Relaxed crystal structures

In2GeTe (I-42d), relaxed in HSE06+D3:
{"group": "I-42d", "cell": {"a": 6.293, "c": 12.627}, "sites": [["In", "8d", 0.2075, 0.25, 0.125], ["Ge", "4a", 0, 0, 0], ["Te", "4b", 0, 0, 0.5]]}

In2SiTe (I-42d), relaxed in HSE06+D3:
{"group": "I-42d", "cell": {"a": 6.244, "c": 12.518}, "sites": [["In", "8d", 0.2025, 0.25, 0.125], ["Si", "4a", 0, 0, 0], ["Te", "4b", 0, 0, 0.5]]}

InSb (F-43m), relaxed in HSE06+D3:
{"group": "F-43m", "cell": {"a": 6.442}, "sites": [["In", "4a", 0, 0, 0], ["Sb", "4c", 0.25, 0.25, 0.25]]}

Ga2SnTe (I-42d), relaxed in HSE06+D3:
{"group": "I-42d", "cell": {"a": 6.106, "c": 12.312}, "sites": [["Ga", "8d", 0.2328, 0.25, 0.125], ["Sn", "4a", 0, 0, 0], ["Te", "4b", 0, 0, 0.5]]}

Al2SnTe (I-42d), relaxed in r2SCAN:
{"group": "I-42d", "cell": {"a": 6.232, "c": 12.501}, "sites": [["Al", "8d", 0.2331, 0.25, 0.125], ["Sn", "4a", 0, 0, 0], ["Te", "4b", 0, 0, 0.5]]}
